Relaxed structures: C2/c Pd5B2(100) on P63/mmc LiO(11-20)

3 cells of Pd5B2(100) on 2 of LiO(11-20), with [001] along [1-100]; the film is strained by +1.6% and −1.9% in the plane and +0.2% along its normal. The learned potential PET-MAD placed the film on the substrate, for up to three pairs of terminations. DFT then relaxed up to 6 Å on each side of the interface, with the rest of the substrate held and the rest of the film rigid, and the same atoms of each slab alone.

The interface (24 B, 88 Li, 88 O and 60 Pd atoms), relaxed in r2SCAN+rVV10:
260
Lattice="5.3701 0 0 0 15.1248 0 0 0 43.2" pbc="T T F"
Li 3.24 1.89 7.049
Li 2.137 5.669 7.05
Li 3.24 9.453 7.049
Li 2.137 13.231 7.05
O 1.577 1.129 7.1
O 1.579 2.653 7.095
O 3.803 4.911 7.096
O 3.799 6.433 7.091
O 1.577 8.691 7.1
O 1.579 10.215 7.095
O 3.803 12.473 7.096
O 3.799 13.996 7.091
Li 5.37 0.001 7.257
Li 0.002 3.781 7.26
Li 5.37 7.564 7.257
Li 0.002 11.344 7.26
O 4.364 1.132 8.536
O 4.367 2.649 8.536
O 1.013 4.912 8.534
O 1.008 6.43 8.535
O 4.364 8.695 8.536
O 4.367 10.211 8.536
O 1.013 12.474 8.534
O 1.008 13.993 8.535
Li 2.681 0.004 8.565
Li 0.817 1.892 8.638
Li 2.687 3.78 8.567
Li 4.557 5.673 8.637
Li 2.681 7.567 8.565
Li 0.817 9.454 8.638
Li 2.687 11.342 8.567
Li 4.557 13.235 8.637
Li 3.542 1.89 10.137
Li 1.828 5.672 10.137
Li 3.542 9.452 10.137
Li 1.828 13.234 10.137
Li 5.367 0.002 10.2
O 1.757 1.125 10.156
O 1.758 2.655 10.155
Li 5.37 3.781 10.2
O 3.617 4.906 10.154
O 3.615 6.437 10.154
Li 5.367 7.564 10.2
O 1.757 8.687 10.156
O 1.758 10.217 10.155
Li 5.37 11.343 10.2
O 3.617 12.469 10.154
O 3.615 13.999 10.154
Li 2.685 0 11.684
O 4.475 1.121 11.684
Li 0.895 1.891 11.684
O 4.475 2.66 11.684
Li 2.685 3.781 11.684
O 0.895 4.902 11.684
Li 4.475 5.672 11.684
O 0.895 6.441 11.684
Li 2.685 7.562 11.684
O 4.475 8.683 11.684
Li 0.895 9.453 11.684
O 4.475 10.223 11.684
Li 2.685 11.344 11.684
O 0.895 12.464 11.684
Li 4.475 13.234 11.684
O 0.895 14.004 11.684
Li 0 0 13.234
O 1.79 1.121 13.234
Li 3.58 1.891 13.234
O 1.79 2.66 13.234
Li 0 3.781 13.234
O 3.58 4.902 13.234
Li 1.79 5.672 13.234
O 3.58 6.441 13.234
Li 0 7.562 13.234
O 1.79 8.683 13.234
Li 3.58 9.453 13.234
O 1.79 10.223 13.234
Li 0 11.344 13.234
O 3.58 12.464 13.234
Li 1.79 13.234 13.234
O 3.58 14.004 13.234
Li 2.685 0 14.785
O 4.475 1.121 14.785
Li 0.895 1.891 14.785
O 4.475 2.66 14.785
Li 2.685 3.781 14.785
O 0.895 4.902 14.785
Li 4.475 5.672 14.785
O 0.895 6.441 14.785
Li 2.685 7.562 14.785
O 4.475 8.683 14.785
Li 0.895 9.453 14.785
O 4.475 10.223 14.785
Li 2.685 11.344 14.785
O 0.895 12.464 14.785
Li 4.475 13.234 14.785
O 0.895 14.004 14.785
Li 0 0 16.335
O 1.79 1.121 16.335
Li 3.58 1.891 16.335
O 1.79 2.66 16.335
Li 0 3.781 16.335
O 3.58 4.902 16.335
Li 1.79 5.672 16.335
O 3.58 6.441 16.335
Li 0 7.562 16.335
O 1.79 8.683 16.335
Li 3.58 9.453 16.335
O 1.79 10.223 16.335
Li 0 11.344 16.335
O 3.58 12.464 16.335
Li 1.79 13.234 16.335
O 3.58 14.004 16.335
Li 2.685 0 17.885
O 4.475 1.121 17.885
Li 0.895 1.891 17.885
O 4.475 2.66 17.885
Li 2.685 3.781 17.885
O 0.895 4.902 17.885
Li 4.475 5.672 17.885
O 0.895 6.441 17.885
Li 2.685 7.562 17.885
O 4.475 8.683 17.885
Li 0.895 9.453 17.885
O 4.475 10.223 17.885
Li 2.685 11.344 17.885
O 0.895 12.464 17.885
Li 4.475 13.234 17.885
O 0.895 14.004 17.885
Li 3.52 9.446 19.346
O 1.749 10.255 19.328
Li 0.011 0.008 19.439
O 1.748 1.193 19.448
O 1.762 2.724 19.443
Li 5.354 3.779 19.392
O 3.614 6.48 19.415
Li 5.356 7.636 19.419
O 1.755 8.732 19.447
Li 5.353 11.387 19.41
Li 3.538 1.888 19.492
O 3.621 4.953 19.462
Li 1.822 5.722 19.469
O 3.633 12.512 19.498
Li 1.823 13.338 19.476
O 3.624 14.035 19.483
O 4.391 10.256 20.738
Li 2.598 11.336 20.739
Li 4.58 5.808 20.941
Li 0.77 9.578 20.891
Li 0.873 1.964 20.984
Li 2.702 7.683 21.048
O 4.413 8.755 20.968
O 0.971 14.127 20.98
O 4.403 1.287 21.096
O 4.429 2.803 21.06
Li 2.729 3.884 21.058
O 1.039 5.053 21.11
O 0.996 6.571 21.109
O 0.99 12.617 21.075
Li 4.566 13.338 21.101
Li 2.693 15.06 21.35
O 1.755 10.366 22.209
Li 0.069 0.122 22.316
Li 0.051 3.898 22.306
O 3.737 6.604 22.449
Li 5.321 7.736 22.439
Li 3.527 9.847 22.35
O 1.629 1.327 22.601
O 1.677 2.842 22.619
O 3.793 5.099 22.557
O 1.73 8.913 22.558
Li 3.394 1.9 22.72
Li 2.032 5.887 22.697
Li 0.536 11.649 22.692
O 3.863 14.22 22.68
O 4.328 11.17 23.32
Li 3.301 12.613 23.408
Pd 1.605 3.894 24.643
Pd 4.239 4.809 24.658
Pd 1.57 9.084 24.701
Pd 1.439 14.308 24.692
Pd 4.099 14.794 24.655
Pd 4.265 9.983 24.865
B 5.344 3.482 25.875
B 2.638 5.445 25.864
B 5.359 8.469 25.922
B 2.653 0.451 25.975
Pd 0.79 6.493 25.972
Pd 3.481 7.413 26.033
B 2.622 10.477 26.041
B 5.311 13.591 25.957
Pd 0.775 1.518 26.118
Pd 3.494 2.369 26.073
Pd 0.788 11.644 26.102
Pd 3.451 12.45 26.161
Pd 1.551 4.14 27.316
Pd 4.231 4.814 27.316
Pd 1.526 9.149 27.349
Pd 4.262 14.917 27.338
Pd 4.219 9.793 27.439
Pd 1.576 14.211 27.365
Pd 2.296 1.492 28.534
Pd 2.284 6.52 28.522
Pd 4.978 7.401 28.517
Pd 4.978 2.445 28.553
Pd 2.292 11.545 28.563
Pd 4.984 12.526 28.56
B 0.417 0.507 28.846
B 3.092 3.436 28.813
B 0.412 5.49 28.818
B 0.404 10.572 28.838
B 3.096 13.494 28.828
B 3.103 8.438 28.858
Pd 1.507 4.113 30.044
Pd 4.2 4.823 30.046
Pd 1.507 9.155 30.044
Pd 4.2 9.864 30.046
Pd 1.507 14.197 30.044
Pd 4.2 14.906 30.046
Pd 0.726 1.595 30.989
Pd 3.417 2.304 30.992
Pd 0.726 6.636 30.989
Pd 3.417 7.346 30.992
Pd 0.726 11.678 30.989
Pd 3.417 12.387 30.992
B 4.509 0.892 32.176
B 1.824 3.007 32.169
B 4.509 5.934 32.176
B 1.824 8.049 32.169
B 4.509 10.976 32.176
B 1.824 13.091 32.169
Pd 2.661 4.912 32.547
Pd 2.661 9.954 32.547
Pd 2.661 14.995 32.547
Pd 5.346 4.029 32.551
Pd 5.346 9.071 32.551
Pd 5.346 14.112 32.551
Pd 0.707 1.614 33.657
Pd 3.391 2.286 33.658
Pd 0.707 6.656 33.657
Pd 3.391 7.328 33.658
Pd 0.707 11.697 33.657
Pd 3.391 12.369 33.658
B 2.318 0.961 35.071
B 5.004 2.938 35.069
Pd 1.485 4.038 35.06
Pd 4.168 4.901 35.062
B 2.318 6.003 35.071
B 5.004 7.979 35.069
Pd 1.485 9.08 35.06
Pd 4.168 9.942 35.062
B 2.318 11.044 35.071
B 5.004 13.021 35.069
Pd 1.485 14.122 35.06
Pd 4.168 14.984 35.062
Pd 0.72 1.562 36.304
Pd 3.406 2.337 36.304
Pd 0.72 6.603 36.304
Pd 3.406 7.379 36.304
Pd 0.72 11.645 36.304
Pd 3.406 12.42 36.304

The strained slab of C2/c Pd5B2(100) alone (24 B and 60 Pd atoms), relaxed in r2SCAN+rVV10:
84
Lattice="5.3701 0 0 0 15.1248 0 0 0 25.6" pbc="T T F"
Pd 4.253 0.086 7.012
Pd 1.569 4.357 7.011
Pd 4.255 5.128 7.012
Pd 1.568 9.399 7.011
Pd 4.254 10.17 7.012
Pd 1.568 14.441 7.011
B 2.641 0.718 8.219
B 5.327 3.726 8.218
B 2.641 5.759 8.217
B 5.326 8.768 8.219
B 2.641 10.801 8.219
B 5.326 13.809 8.22
Pd 0.782 1.782 8.323
Pd 3.467 2.662 8.322
Pd 0.782 6.824 8.323
Pd 3.467 7.703 8.323
Pd 0.782 11.865 8.322
Pd 3.467 12.745 8.322
Pd 4.232 0.033 9.654
Pd 1.546 4.412 9.653
Pd 4.231 5.074 9.654
Pd 1.547 9.454 9.653
Pd 4.231 10.116 9.654
Pd 1.547 14.495 9.653
Pd 2.304 1.768 10.804
Pd 4.987 2.676 10.802
Pd 2.303 6.809 10.805
Pd 4.987 7.717 10.802
Pd 2.304 11.851 10.804
Pd 4.987 12.759 10.801
B 0.431 0.754 11.109
B 3.115 3.692 11.108
B 0.431 5.795 11.108
B 3.115 8.734 11.108
B 0.431 10.837 11.108
B 3.115 13.775 11.109
Pd 4.224 0.053 12.329
Pd 1.531 4.385 12.327
Pd 4.224 5.094 12.329
Pd 1.531 9.426 12.327
Pd 4.224 10.136 12.329
Pd 1.531 14.468 12.327
Pd 0.75 1.866 13.273
Pd 3.441 2.575 13.276
Pd 0.75 6.908 13.273
Pd 3.441 7.617 13.276
Pd 0.75 11.949 13.273
Pd 3.441 12.659 13.276
B 4.533 1.164 14.459
B 1.848 3.279 14.452
B 4.533 6.205 14.459
B 1.848 8.32 14.452
B 4.533 11.247 14.459
B 1.848 13.362 14.452
Pd 2.685 0.142 14.83
Pd 0 4.301 14.834
Pd 2.685 5.184 14.83
Pd 0 9.342 14.834
Pd 2.685 10.225 14.83
Pd 0 14.384 14.834
Pd 0.731 1.885 15.94
Pd 3.415 2.557 15.941
Pd 0.731 6.927 15.94
Pd 3.415 7.599 15.941
Pd 0.731 11.969 15.94
Pd 3.415 12.641 15.941
Pd 4.192 0.131 17.345
Pd 1.509 4.31 17.343
Pd 4.192 5.172 17.345
Pd 1.509 9.351 17.343
Pd 4.192 10.214 17.345
Pd 1.509 14.393 17.343
B 2.342 1.232 17.354
B 5.028 3.209 17.352
B 2.342 6.274 17.354
B 5.028 8.251 17.352
B 2.342 11.316 17.354
B 5.028 13.292 17.352
Pd 0.745 1.833 18.587
Pd 3.43 2.608 18.588
Pd 0.745 6.875 18.587
Pd 3.43 7.65 18.588
Pd 0.745 11.916 18.587
Pd 3.43 12.692 18.588

The interface (24 B, 88 Li, 88 O and 60 Pd atoms), relaxed in r2SCAN+rVV10:
260
Lattice="5.3701 0 0 0 15.1248 0 0 0 43.2" pbc="T T F"
O 1.577 1.129 7.213
Li 3.24 1.89 7.161
O 1.579 2.653 7.207
O 3.803 4.911 7.209
Li 2.137 5.669 7.162
O 3.799 6.433 7.204
O 1.577 8.691 7.213
Li 3.24 9.453 7.161
O 1.579 10.215 7.207
O 3.803 12.473 7.209
Li 2.137 13.231 7.162
O 3.799 13.996 7.204
Li 5.37 0.001 7.37
Li 0.002 3.781 7.372
Li 5.37 7.564 7.37
Li 0.002 11.344 7.372
O 4.364 1.132 8.648
O 4.367 2.649 8.648
O 1.013 4.912 8.646
O 1.008 6.43 8.647
O 4.364 8.695 8.648
O 4.367 10.211 8.648
O 1.013 12.474 8.646
O 1.008 13.993 8.647
Li 2.681 0.004 8.677
Li 2.687 3.78 8.679
Li 4.557 5.673 8.749
Li 2.681 7.567 8.677
Li 2.687 11.342 8.679
Li 4.557 13.235 8.749
Li 0.817 1.892 8.75
Li 0.817 9.454 8.75
Li 3.542 1.89 10.249
Li 1.828 5.672 10.249
Li 3.542 9.452 10.249
Li 1.828 13.234 10.249
Li 5.367 0.002 10.312
O 1.757 1.125 10.268
O 1.758 2.655 10.267
Li 5.37 3.781 10.312
O 3.617 4.906 10.266
O 3.615 6.437 10.267
Li 5.367 7.564 10.312
O 1.757 8.687 10.268
O 1.758 10.217 10.267
Li 5.37 11.343 10.312
O 3.617 12.469 10.266
O 3.615 13.999 10.267
Li 2.685 0 11.796
O 4.475 1.121 11.796
Li 0.895 1.891 11.796
O 4.475 2.66 11.796
Li 2.685 3.781 11.796
O 0.895 4.902 11.796
Li 4.475 5.672 11.796
O 0.895 6.441 11.796
Li 2.685 7.562 11.796
O 4.475 8.683 11.796
Li 0.895 9.453 11.796
O 4.475 10.223 11.796
Li 2.685 11.344 11.796
O 0.895 12.464 11.796
Li 4.475 13.234 11.796
O 0.895 14.004 11.796
Li 0 0 13.347
O 1.79 1.121 13.347
Li 3.58 1.891 13.347
O 1.79 2.66 13.347
Li 0 3.781 13.347
O 3.58 4.902 13.347
Li 1.79 5.672 13.347
O 3.58 6.441 13.347
Li 0 7.562 13.347
O 1.79 8.683 13.347
Li 3.58 9.453 13.347
O 1.79 10.223 13.347
Li 0 11.344 13.347
O 3.58 12.464 13.347
Li 1.79 13.234 13.347
O 3.58 14.004 13.347
Li 2.685 0 14.897
O 4.475 1.121 14.897
Li 0.895 1.891 14.897
O 4.475 2.66 14.897
Li 2.685 3.781 14.897
O 0.895 4.902 14.897
Li 4.475 5.672 14.897
O 0.895 6.441 14.897
Li 2.685 7.562 14.897
O 4.475 8.683 14.897
Li 0.895 9.453 14.897
O 4.475 10.223 14.897
Li 2.685 11.344 14.897
O 0.895 12.464 14.897
Li 4.475 13.234 14.897
O 0.895 14.004 14.897
Li 0 0 16.447
O 1.79 1.121 16.447
Li 3.58 1.891 16.447
O 1.79 2.66 16.447
Li 0 3.781 16.447
O 3.58 4.902 16.447
Li 1.79 5.672 16.447
O 3.58 6.441 16.447
Li 0 7.562 16.447
O 1.79 8.683 16.447
Li 3.58 9.453 16.447
O 1.79 10.223 16.447
Li 0 11.344 16.447
O 3.58 12.464 16.447
Li 1.79 13.234 16.447
O 3.58 14.004 16.447
Li 2.685 0 17.997
O 4.475 1.121 17.997
Li 0.895 1.891 17.997
O 4.475 2.66 17.997
Li 2.685 3.781 17.997
O 0.895 4.902 17.997
Li 4.475 5.672 17.997
O 0.895 6.441 17.997
Li 2.685 7.562 17.997
O 4.475 8.683 17.997
Li 0.895 9.453 17.997
O 4.475 10.223 17.997
Li 2.685 11.344 17.997
O 0.895 12.464 17.997
Li 4.475 13.234 17.997
O 0.895 14.004 17.997
O 1.777 1.129 19.521
O 1.771 2.659 19.538
Li 0.006 3.779 19.507
O 3.615 4.903 19.544
O 3.605 6.433 19.529
Li 5.36 7.564 19.525
O 1.75 8.688 19.544
Li 3.538 9.432 19.548
O 1.754 10.217 19.501
Li 5.366 11.344 19.513
O 3.607 12.472 19.493
Li 1.831 13.252 19.533
O 3.616 14.002 19.536
Li 0.015 15.122 19.522
Li 3.564 1.898 19.576
Li 1.82 5.67 19.584
Li 0.847 1.863 21.045
Li 0.777 9.469 21.028
Li 2.674 11.342 21.018
Li 4.582 13.224 21.012
Li 2.728 0.056 21.143
Li 4.545 5.694 21.052
O 4.373 10.216 21.122
O 0.978 12.479 21.102
O 1.007 14.006 21.118
O 4.432 1.118 21.204
O 4.404 2.634 21.158
Li 2.704 3.771 21.196
O 1.001 4.925 21.181
O 0.959 6.443 21.208
Li 2.66 7.532 21.183
O 4.358 8.69 21.15
Li 0.009 3.768 22.38
O 3.74 12.417 22.441
Li 0.134 0.005 22.546
O 1.72 1.114 22.533
O 1.607 10.279 22.471
Li 2.071 13.16 22.523
O 1.679 2.628 22.599
O 3.745 4.905 22.615
O 3.681 6.418 22.555
Li 5.268 7.552 22.556
O 1.591 8.763 22.624
Li 3.296 9.62 22.608
Li 0 11.367 22.616
O 3.786 13.931 22.618
Li 3.399 1.821 22.943
Li 2.002 5.686 22.908
Pd 1.365 3.308 24.666
Pd 4.021 4.139 24.665
Pd 1.607 8.341 24.73
Pd 4.064 14.144 24.742
Pd 4.294 9.051 24.87
Pd 1.368 13.397 24.903
Pd 4.83 1.67 25.84
Pd 2.164 0.731 25.907
Pd 2.159 5.736 25.905
Pd 4.905 6.628 25.911
Pd 2.249 10.8 25.877
Pd 4.894 11.683 25.905
B 2.973 2.737 25.963
B 0.278 4.605 25.953
B 3.045 7.668 26.129
B 0.259 14.841 26.053
B 0.389 9.77 26.185
B 2.997 12.766 26.158
Pd 1.449 3.337 27.34
Pd 4.133 4.032 27.343
Pd 1.424 8.332 27.374
Pd 4.122 14.144 27.382
Pd 4.101 9.096 27.479
Pd 1.429 13.413 27.512
Pd 0.657 0.83 28.292
Pd 3.345 1.529 28.308
Pd 0.667 5.83 28.326
Pd 3.357 6.555 28.305
Pd 0.696 10.843 28.318
Pd 3.376 11.637 28.325
B 4.443 0.133 29.521
B 1.758 2.223 29.502
B 4.441 5.139 29.509
B 1.761 7.233 29.541
B 4.441 10.2 29.534
B 1.753 12.311 29.518
Pd 5.259 3.218 29.818
Pd 2.574 4.148 29.825
Pd 5.269 8.26 29.852
Pd 2.568 9.181 29.851
Pd 5.249 13.315 29.854
Pd 2.583 14.244 29.871
Pd 0.633 0.82 31.011
Pd 3.321 1.513 31.012
Pd 0.633 5.862 31.011
Pd 3.321 6.555 31.012
Pd 0.633 10.904 31.011
Pd 3.321 11.596 31.012
Pd 1.415 3.204 32.278
Pd 4.098 4.168 32.275
Pd 1.415 8.246 32.278
Pd 4.098 9.21 32.275
Pd 1.415 13.287 32.278
Pd 4.098 14.251 32.275
B 2.212 0.126 32.385
B 4.901 2.206 32.393
B 2.212 5.167 32.385
B 4.901 7.248 32.393
B 2.212 10.209 32.385
B 4.901 12.29 32.393
Pd 0.672 0.752 33.682
Pd 3.358 1.569 33.682
Pd 0.672 5.794 33.682
Pd 3.358 6.61 33.682
Pd 0.672 10.835 33.682
Pd 3.358 11.652 33.682
Pd 5.295 3.279 34.82
Pd 2.61 4.081 34.822
Pd 5.295 8.321 34.82
Pd 2.61 9.123 34.822
Pd 5.295 13.362 34.82
Pd 2.61 14.165 34.822
B 3.637 2.443 35.661
B 0.952 4.919 35.661
B 3.637 7.484 35.661
B 0.952 9.961 35.661
B 3.637 12.526 35.661
B 0.952 15.003 35.661
Pd 4.443 0.598 36.125
Pd 1.758 1.721 36.125
Pd 4.443 5.64 36.125
Pd 1.758 6.762 36.125
Pd 4.443 10.681 36.125
Pd 1.758 11.804 36.125

The strained slab of C2/c Pd5B2(100) alone (24 B and 60 Pd atoms), relaxed in r2SCAN+rVV10:
84
Lattice="5.3701 0 0 0 15.1248 0 0 0 25.6" pbc="T T F"
Pd 1.457 3.33 7.103
Pd 4.142 4.056 7.103
Pd 1.456 8.371 7.103
Pd 4.141 9.098 7.103
Pd 1.457 13.413 7.103
Pd 4.142 14.139 7.103
Pd 2.238 0.724 8.233
Pd 4.923 1.619 8.233
Pd 2.238 5.766 8.233
Pd 4.923 6.662 8.233
Pd 2.238 10.808 8.233
Pd 4.923 11.703 8.233
B 3.046 2.702 8.384
B 0.36 4.684 8.383
B 3.046 7.744 8.383
B 0.36 9.725 8.383
B 3.046 12.785 8.383
B 0.36 14.767 8.383
Pd 1.498 3.328 9.755
Pd 4.183 4.059 9.755
Pd 1.498 8.37 9.755
Pd 4.183 9.101 9.755
Pd 1.498 13.411 9.755
Pd 4.183 14.142 9.755
Pd 0.737 0.801 10.652
Pd 3.421 1.545 10.653
Pd 0.737 5.843 10.652
Pd 3.421 6.587 10.653
Pd 0.737 10.884 10.652
Pd 3.421 11.628 10.653
B 4.496 0.122 11.85
B 1.811 2.224 11.851
B 4.496 5.163 11.85
B 1.811 7.266 11.851
B 4.496 10.205 11.85
B 1.811 12.307 11.851
Pd 5.314 3.229 12.185
Pd 2.629 4.159 12.186
Pd 5.314 8.271 12.185
Pd 2.629 9.201 12.186
Pd 5.314 13.312 12.185
Pd 2.629 14.242 12.186
Pd 0.684 0.827 13.35
Pd 0.684 5.869 13.35
Pd 0.684 10.91 13.35
Pd 3.372 1.52 13.351
Pd 3.372 6.561 13.351
Pd 3.372 11.603 13.351
Pd 1.467 3.211 14.617
Pd 4.15 4.175 14.613
Pd 1.467 8.252 14.617
Pd 4.15 9.217 14.613
Pd 1.467 13.294 14.617
Pd 4.15 14.258 14.613
B 2.263 0.132 14.723
B 4.952 2.213 14.731
B 2.263 5.174 14.723
B 4.952 7.255 14.731
B 2.263 10.215 14.723
B 4.952 12.296 14.731
Pd 0.723 0.759 16.02
Pd 3.41 1.575 16.02
Pd 0.723 5.801 16.02
Pd 3.41 6.617 16.02
Pd 0.723 10.842 16.02
Pd 3.41 11.659 16.02
Pd 5.347 3.286 17.159
Pd 2.661 4.088 17.16
Pd 5.347 8.327 17.159
Pd 2.661 9.13 17.16
Pd 5.347 13.369 17.159
Pd 2.661 14.171 17.16
B 3.688 2.449 18
B 1.003 4.926 18
B 3.688 7.491 18
B 1.003 9.968 18
B 3.688 12.533 18
B 1.003 15.009 18
Pd 4.495 0.605 18.463
Pd 1.81 1.727 18.464
Pd 4.495 5.646 18.463
Pd 1.81 6.769 18.464
Pd 4.495 10.688 18.463
Pd 1.81 11.811 18.464

The interface (24 B, 88 Li, 88 O and 60 Pd atoms), relaxed in r2SCAN+rVV10:
260
Lattice="5.3701 0 0 0 15.1248 0 0 0 43.2" pbc="T T F"
O 1.577 1.129 7.134
Li 3.24 1.89 7.083
O 1.579 2.653 7.129
O 3.803 4.911 7.13
Li 2.137 5.669 7.083
O 3.799 6.433 7.125
O 1.577 8.691 7.134
Li 3.24 9.453 7.083
O 1.579 10.215 7.129
O 3.803 12.473 7.13
Li 2.137 13.231 7.083
O 3.799 13.996 7.125
Li 5.37 0.001 7.291
Li 0.002 3.781 7.293
Li 5.37 7.564 7.291
Li 0.002 11.344 7.293
Li 2.681 0.004 8.599
O 4.364 1.132 8.569
O 4.367 2.649 8.57
Li 2.687 3.78 8.601
O 1.013 4.912 8.567
O 1.008 6.43 8.569
Li 2.681 7.567 8.599
O 4.364 8.695 8.569
O 4.367 10.211 8.57
Li 2.687 11.342 8.601
O 1.013 12.474 8.567
O 1.008 13.993 8.569
Li 0.817 1.892 8.672
Li 4.557 5.673 8.67
Li 0.817 9.454 8.672
Li 4.557 13.235 8.67
Li 5.367 0.002 10.234
O 1.757 1.125 10.189
Li 3.542 1.89 10.171
O 1.758 2.655 10.188
Li 5.37 3.781 10.234
O 3.617 4.906 10.188
Li 1.828 5.672 10.171
O 3.615 6.437 10.188
Li 5.367 7.564 10.234
O 1.757 8.687 10.189
Li 3.542 9.452 10.171
O 1.758 10.217 10.188
Li 5.37 11.343 10.234
O 3.617 12.469 10.188
Li 1.828 13.234 10.171
O 3.615 13.999 10.188
Li 2.685 0 11.718
O 4.475 1.121 11.718
Li 0.895 1.891 11.718
O 4.475 2.66 11.718
Li 2.685 3.781 11.718
O 0.895 4.902 11.718
Li 4.475 5.672 11.718
O 0.895 6.441 11.718
Li 2.685 7.562 11.718
O 4.475 8.683 11.718
Li 0.895 9.453 11.718
O 4.475 10.223 11.718
Li 2.685 11.344 11.718
O 0.895 12.464 11.718
Li 4.475 13.234 11.718
O 0.895 14.004 11.718
Li 0 0 13.268
O 1.79 1.121 13.268
Li 3.58 1.891 13.268
O 1.79 2.66 13.268
Li 0 3.781 13.268
O 3.58 4.902 13.268
Li 1.79 5.672 13.268
O 3.58 6.441 13.268
Li 0 7.562 13.268
O 1.79 8.683 13.268
Li 3.58 9.453 13.268
O 1.79 10.223 13.268
Li 0 11.344 13.268
O 3.58 12.464 13.268
Li 1.79 13.234 13.268
O 3.58 14.004 13.268
Li 2.685 0 14.818
O 4.475 1.121 14.818
Li 0.895 1.891 14.818
O 4.475 2.66 14.818
Li 2.685 3.781 14.818
O 0.895 4.902 14.818
Li 4.475 5.672 14.818
O 0.895 6.441 14.818
Li 2.685 7.562 14.818
O 4.475 8.683 14.818
Li 0.895 9.453 14.818
O 4.475 10.223 14.818
Li 2.685 11.344 14.818
O 0.895 12.464 14.818
Li 4.475 13.234 14.818
O 0.895 14.004 14.818
Li 0 0 16.369
O 1.79 1.121 16.369
Li 3.58 1.891 16.369
O 1.79 2.66 16.369
Li 0 3.781 16.369
O 3.58 4.902 16.369
Li 1.79 5.672 16.369
O 3.58 6.441 16.369
Li 0 7.562 16.369
O 1.79 8.683 16.369
Li 3.58 9.453 16.369
O 1.79 10.223 16.369
Li 0 11.344 16.369
O 3.58 12.464 16.369
Li 1.79 13.234 16.369
O 3.58 14.004 16.369
Li 2.685 0 17.919
O 4.475 1.121 17.919
Li 0.895 1.891 17.919
O 4.475 2.66 17.919
Li 2.685 3.781 17.919
O 0.895 4.902 17.919
Li 4.475 5.672 17.919
O 0.895 6.441 17.919
Li 2.685 7.562 17.919
O 4.475 8.683 17.919
Li 0.895 9.453 17.919
O 4.475 10.223 17.919
Li 2.685 11.344 17.919
O 0.895 12.464 17.919
Li 4.475 13.234 17.919
O 0.895 14.004 17.919
Li 5.354 0.01 19.433
O 1.755 2.653 19.418
Li 5.369 3.785 19.435
O 3.614 4.912 19.419
Li 0.02 7.554 19.442
O 1.774 8.693 19.445
Li 0.004 11.342 19.433
O 3.601 13.996 19.437
O 1.75 1.124 19.452
Li 3.534 1.887 19.465
Li 1.837 5.682 19.467
O 3.621 6.441 19.452
Li 3.562 9.456 19.506
O 1.767 10.223 19.469
O 3.609 12.466 19.464
Li 1.816 13.229 19.497
Li 0.774 1.907 20.93
Li 4.59 5.66 20.934
O 4.372 2.653 21.047
Li 2.683 3.782 20.988
O 0.992 4.917 21.044
Li 0.836 9.428 20.972
Li 4.549 13.262 20.956
O 4.351 1.129 21.052
O 1.017 6.442 21.054
Li 2.734 7.592 21.072
O 4.426 8.691 21.133
O 4.395 10.209 21.109
Li 2.696 11.341 21.116
O 0.99 12.48 21.098
O 0.958 13.999 21.114
Li 2.649 15.104 21.054
Li 0.006 11.346 22.348
Li 5.255 0.03 22.447
O 1.608 2.68 22.377
O 3.748 4.884 22.378
O 3.678 14.012 22.428
O 1.58 1.171 22.511
Li 3.287 1.949 22.529
Li 5.369 3.789 22.518
Li 2.072 5.612 22.522
O 3.788 6.393 22.509
Li 0.126 7.538 22.477
O 1.714 8.689 22.452
O 1.668 10.187 22.549
O 3.732 12.514 22.529
Li 1.987 13.291 22.749
Li 3.397 9.406 22.825
Pd 1.332 0.779 24.711
Pd 3.95 6.793 24.708
Pd 1.333 10.84 24.67
Pd 4.005 11.9 24.675
Pd 4.052 1.889 24.942
Pd 1.29 5.741 24.931
B 4.842 0 25.23
B 2.122 7.619 25.23
B 4.838 10.102 25.219
B 2.144 2.594 25.316
B 4.79 4.988 25.296
B 2.162 12.623 25.298
Pd 0.438 8.446 26.043
Pd 3.146 9.238 26.033
Pd 0.468 13.482 26.03
Pd 3.159 14.281 26.09
Pd 0.485 3.406 26.194
Pd 3.151 4.206 26.204
Pd 5.138 0.802 27.241
Pd 2.403 1.632 27.239
Pd 5.055 5.976 27.234
Pd 2.414 6.79 27.239
Pd 5.078 10.972 27.173
Pd 2.39 11.74 27.204
B 3.553 0.211 28.538
B 0.853 2.332 28.504
B 3.528 5.264 28.502
B 3.553 10.328 28.51
B 0.862 12.385 28.524
B 0.856 7.377 28.559
Pd 4.344 8.377 28.633
Pd 1.655 9.332 28.603
Pd 4.348 13.377 28.618
Pd 1.665 14.337 28.636
Pd 4.334 3.305 28.664
Pd 1.642 4.29 28.662
Pd 5.13 0.925 29.902
Pd 2.448 1.618 29.903
Pd 5.13 5.967 29.902
Pd 2.448 6.66 29.903
Pd 5.13 11.009 29.902
Pd 2.448 11.701 29.903
Pd 0.521 3.327 31.126
Pd 3.2 4.275 31.122
Pd 0.521 8.368 31.126
Pd 3.2 9.317 31.122
Pd 0.521 13.41 31.126
Pd 3.2 14.358 31.122
B 1.32 0.24 31.379
B 4.007 2.323 31.373
B 1.32 5.281 31.379
B 4.007 7.364 31.373
B 1.32 10.323 31.379
B 4.007 12.406 31.373
Pd 5.103 0.917 32.604
Pd 2.42 1.646 32.605
Pd 5.103 5.958 32.604
Pd 2.42 6.688 32.605
Pd 5.103 11 32.604
Pd 2.42 11.73 32.605
Pd 4.34 3.437 33.515
Pd 1.655 4.169 33.517
Pd 4.34 8.479 33.515
Pd 1.655 9.21 33.517
Pd 4.34 13.52 33.515
Pd 1.655 14.252 33.517
B 2.796 2.832 34.879
B 0.109 4.771 34.882
B 2.796 7.873 34.879
B 0.109 9.812 34.882
B 2.796 12.915 34.879
B 0.109 14.854 34.882
Pd 3.637 0.846 35.046
Pd 0.954 1.711 35.046
Pd 3.637 5.888 35.046
Pd 0.954 6.752 35.046
Pd 3.637 10.929 35.046
Pd 0.954 11.794 35.046
Pd 4.393 3.424 36.167
Pd 1.708 4.173 36.168
Pd 4.393 8.466 36.167
Pd 1.708 9.215 36.168
Pd 4.393 13.508 36.167
Pd 1.708 14.257 36.168
